Relaxed surfaces of Li2MgGeSe4 (Pmn21)

Miller indices refer to the conventional cell with roughly a = 8.2 Å, b = 7.0 Å, c = 6.6 Å. A slab's termination, or an adsorbate's site, needn't be the most stable one. Unless it was free, the lattice is the bulk crystal's, which may come from another functional.

A (010) slab (4 Ge, 8 Li, 4 Mg and 16 Se atoms), relaxed in r2SCAN+rVV10:
32
Lattice="6.637 0 0 0 8.0375 0 0 0 26.2608" pbc="T T F"
Se 4.021 1.913 7.033
Se 4.021 6.125 7.033
Li 6.47 2.009 7.489
Li 6.47 6.028 7.489
Ge 3.367 0 8.242
Se 0.984 0 8.266
Mg 3.418 4.019 8.442
Se 0.805 4.019 8.583
Se 4.129 0 10.486
Mg 0.073 0 10.651
Ge 0.014 4.019 10.806
Se 4.296 4.019 10.857
Li 3.349 1.948 11.864
Li 3.349 6.089 11.864
Se 0.816 2.125 11.965
Se 0.816 5.913 11.965
Se 4.134 1.894 14.295
Se 4.134 6.143 14.295
Li 0.03 2.071 14.397
Li 0.03 5.967 14.397
Se 0.978 0 15.404
Ge 3.332 0 15.454
Mg 3.391 4.019 15.61
Se 0.811 4.019 15.775
Se 4.123 0 17.678
Mg 0.1 0 17.819
Ge 0.048 4.019 18.018
Se 4.303 4.019 17.995
Li 3.152 2.009 18.771
Li 3.152 6.028 18.771
Se 0.703 2.106 19.227
Se 0.703 5.931 19.227

A (120) slab (8 Ge, 16 Li, 8 Mg and 32 Se atoms), relaxed in r2SCAN+rVV10:
64
Lattice="6.637 0 0 0 17.5993 0 0 0 28.4699" pbc="T T F"
Se 4.034 0.594 7.096
Li 6.474 1.126 7.461
Se 0.765 3.428 7.464
Mg 3.069 2.67 8.168
Se 4.011 14.709 8.671
Se 0.971 17.048 8.912
Ge 3.356 16.932 8.967
Li 6.469 14.881 9.081
Ge 0.064 4.262 9.562
Se 4.305 4.305 9.628
Se 0.728 6.444 9.813
Li 3.199 6.526 9.953
Se 4.035 10.968 10.35
Li 6.497 11.198 10.731
Mg 3.409 13.423 10.843
Se 4.103 0.414 10.948
Se 0.801 13.507 10.908
Mg 0.064 0.411 11.113
Se 0.834 2.867 11.361
Li 3.382 2.845 11.487
Se 4.182 7.581 12.018
Li 0.086 7.336 12.059
Se 1.003 9.66 12.253
Ge 3.366 9.787 12.274
Ge 0.021 14.425 12.938
Se 4.304 14.49 12.996
Li 3.367 16.805 13.053
Se 0.824 16.633 13.193
Li 0.079 3.79 13.632
Se 4.161 3.702 13.728
Mg 3.399 6.196 14.057
Se 0.819 6.136 14.168
Se 4.138 10.71 14.302
Mg 0.081 10.649 14.413
Se 0.843 13.144 14.742
Li 3.397 13.055 14.838
Se 4.143 0.212 15.277
Li 0.049 0.041 15.417
Se 0.986 2.355 15.474
Ge 3.339 2.421 15.531
Ge 0.048 7.058 16.196
Se 4.322 7.185 16.217
Li 3.405 9.51 16.411
Se 0.863 9.264 16.452
Li 0.063 14 16.983
Se 4.153 13.979 17.109
Mg 3.382 16.434 17.357
Se 0.784 16.432 17.522
Se 4.119 3.338 17.562
Mg 0.091 3.423 17.626
Li 3.179 5.647 17.739
Se 0.716 5.877 18.12
Li 6.518 10.32 18.517
Se 4.047 10.401 18.657
Se 0.986 12.54 18.842
Ge 3.383 12.584 18.908
Li 3.15 1.964 19.389
Ge 0.037 17.513 19.503
Se 4.289 17.396 19.557
Se 0.693 2.136 19.799
Mg 6.388 14.175 20.302
Se 4.084 13.418 21.006
Li 3.156 15.719 21.009
Se 0.716 16.251 21.374

A (110) slab (4 Ge, 8 Li, 4 Mg and 16 Se atoms), relaxed in r2SCAN+rVV10:
32
Lattice="6.637 0 0 0 10.7672 0 0 0 23.9276" pbc="T T F"
Se 0.773 2.458 7.022
Se 4.053 10.451 7.553
Li 6.52 0.233 7.718
Mg 3.077 1.986 7.942
Se 0.728 6.064 8.324
Li 3.195 6.162 8.458
Ge 0.079 3.905 8.756
Se 4.323 3.973 8.844
Se 0.982 9.82 9.627
Ge 3.352 9.874 9.726
Li 0.079 7.541 10.228
Se 4.157 7.719 10.201
Se 0.877 3.108 10.875
Li 3.435 3.212 11.101
Se 4.097 0.715 11.289
Mg 0.053 0.696 11.351
Se 0.779 7.052 12.639
Mg 3.372 7.071 12.576
Li 0.116 4.555 12.827
Se 4.196 4.659 13.053
Se 0.839 0.048 13.726
Li 3.398 0.227 13.7
Ge 0.034 8.661 14.202
Se 4.3 8.714 14.3
Se 1.004 3.794 15.084
Ge 3.397 3.862 15.172
Li 6.514 1.606 15.469
Se 4.046 1.703 15.604
Mg 6.395 5.781 15.985
Li 3.202 7.534 16.21
Se 0.735 8.084 16.374
Se 4.092 5.309 16.906

A (230) slab (10 Ge, 20 Li, 10 Mg and 40 Se atoms), relaxed in r2SCAN+rVV10 with the first 48 atoms held:
80
Lattice="6.637 0 0 0 28.0487 0 0 0 26.6221" pbc="T T F"
Mg 0.035 0.542 11.144
Se 4.084 0.508 11.086
Se 0.952 9.895 11.15
Li 3.312 2.893 11.25
Se 0.781 3.04 11.203
Se 4.1 7.715 11.203
Ge 3.309 9.943 11.231
Li 3.312 16.991 11.206
Li 6.63 7.603 11.31
Ge 6.627 14.651 11.285
Se 0.781 16.879 11.313
Se 4.1 21.554 11.313
Li 6.63 21.701 11.266
Se 4.271 14.699 11.366
Se 0.765 24.086 11.43
Mg 3.353 24.052 11.372
Se 4.084 11.077 13.139
Mg 0.035 11.112 13.197
Se 0.952 20.465 13.203
Li 6.63 4.222 13.319
Li 3.312 13.462 13.303
Se 0.781 13.61 13.256
Se 4.1 18.285 13.256
Ge 3.309 20.513 13.284
Ge 6.627 25.22 13.338
Li 3.312 27.561 13.259
Se 4.1 4.075 13.366
Mg 3.353 6.572 13.425
Li 6.63 18.173 13.363
Se 4.271 25.268 13.419
Se 0.781 27.449 13.366
Se 0.765 6.607 13.483
Se 4.084 21.647 15.192
Se 4.1 0.806 15.309
Se 0.952 2.986 15.256
Ge 3.309 3.034 15.337
Li 3.312 10.081 15.312
Mg 0.035 21.682 15.25
Se 0.781 24.179 15.309
Li 6.63 0.694 15.416
Ge 6.627 7.741 15.391
Se 0.781 9.969 15.419
Se 4.1 14.644 15.419
Li 6.63 14.792 15.372
Li 3.312 24.032 15.356
Se 4.271 7.789 15.472
Mg 3.353 17.142 15.478
Se 0.765 17.177 15.536
Se 4.033 0.3 7.174
Se 0.724 3.167 7.226
Li 6.46 0.874 7.462
Mg 3.049 2.493 7.932
Se 3.999 25.075 9.088
Se 0.968 27.419 9.072
Ge 0.023 4.198 9.242
Se 0.652 6.406 9.214
Se 4.006 10.885 9.186
Se 0.674 13.657 9.245
Ge 3.354 27.324 9.189
Se 4.257 4.218 9.295
Li 3.114 6.434 9.286
Li 6.468 11.334 9.468
Li 6.45 25.296 9.493
Mg 3.035 13.093 9.888
Mg 6.353 4.592 16.734
Li 3.132 20.437 17.129
Li 3.149 6.351 17.154
Li 6.433 11.251 17.336
Se 0.939 13.466 17.327
Se 3.992 4.028 17.377
Se 0.688 6.799 17.436
Se 3.971 11.278 17.408
Ge 3.342 13.486 17.38
Ge 0.035 18.409 17.433
Se 0.68 20.659 17.534
Se 4.286 18.314 17.55
Mg 6.367 15.191 18.69
Li 3.141 16.81 19.16
Se 4.042 14.517 19.396
Se 0.714 17.385 19.448

A (100) slab (4 Ge, 8 Li, 4 Mg and 16 Se atoms), relaxed in r2SCAN+rVV10:
32
Lattice="6.637 0 0 0 7.1646 0 0 0 30.309" pbc="T T F"
Se 4.381 5.017 7.189
Li 3.74 2.709 7.371
Se 0.938 5.734 8.696
Ge 3.282 5.905 8.977
Se 4.04 1.042 9.16
Mg 6.438 0.508 9.799
Li 6.596 4.684 10.831
Se 4.069 4.88 11.016
Li 3.335 2.441 11.135
Se 0.772 2.332 11.303
Se 0.672 6.157 12.953
Mg 3.269 6.162 13.077
Ge 6.582 1.223 13.228
Se 4.226 1.371 13.232
Li 6.622 4.78 14.98
Se 0.753 2.333 15.133
Se 4.072 4.832 15.176
Li 3.304 2.385 15.329
Se 0.907 5.794 17.077
Ge 3.264 5.941 17.081
Mg 6.588 1.003 17.232
Se 3.99 1.008 17.356
Se 4.09 4.832 19.006
Li 0.017 4.723 19.174
Se 0.751 2.284 19.293
Li 3.278 2.481 19.478
Mg 3.12 6.657 20.51
Se 0.721 6.123 21.149
Ge 6.6 1.259 21.332
Se 4.256 1.43 21.613
Li 0.422 4.455 22.938
Se 1.062 2.148 23.12

A (010) slab (6 Ge, 12 Li, 6 Mg and 24 Se atoms), relaxed in r2SCAN+rVV10 with the first 16 atoms held:
48
Lattice="6.637 0 0 0 8.0375 0 0 0 33.4253" pbc="T T F"
Se 4.1 1.901 14.325
Se 4.1 6.136 14.325
Li 6.63 2.052 14.359
Li 6.63 5.985 14.359
Se 0.952 0 15.393
Ge 3.309 0 15.487
Se 0.765 4.019 15.719
Mg 3.353 4.019 15.651
Se 4.084 0 17.707
Mg 0.035 0 17.775
Ge 6.627 4.019 17.938
Se 4.271 4.019 18.033
Li 3.312 1.966 19.066
Se 0.781 2.117 19.101
Se 0.781 5.92 19.101
Li 3.312 6.071 19.066
Se 4.007 1.912 7.037
Se 4.007 6.126 7.037
Li 6.462 2.01 7.47
Li 6.462 6.027 7.47
Ge 3.352 0 8.248
Se 0.97 0 8.259
Mg 3.404 4.019 8.444
Se 0.79 4.019 8.572
Se 4.114 0 10.492
Mg 0.058 0 10.642
Ge 0 4.019 10.796
Se 4.284 4.019 10.857
Li 3.343 1.95 11.881
Li 3.343 6.088 11.881
Se 0.807 2.124 11.951
Se 0.807 5.913 11.951
Se 4.125 1.895 21.474
Li 0.025 2.069 21.544
Li 0.025 5.969 21.544
Se 4.125 6.143 21.474
Se 0.966 0 22.568
Ge 3.319 0 22.629
Mg 3.377 4.019 22.784
Se 0.796 4.019 22.934
Se 4.108 0 24.853
Mg 0.086 0 24.982
Ge 0.033 4.019 25.177
Se 4.288 4.019 25.166
Li 3.144 2.009 25.955
Li 3.144 6.029 25.955
Se 0.689 2.107 26.388
Se 0.689 5.93 26.388
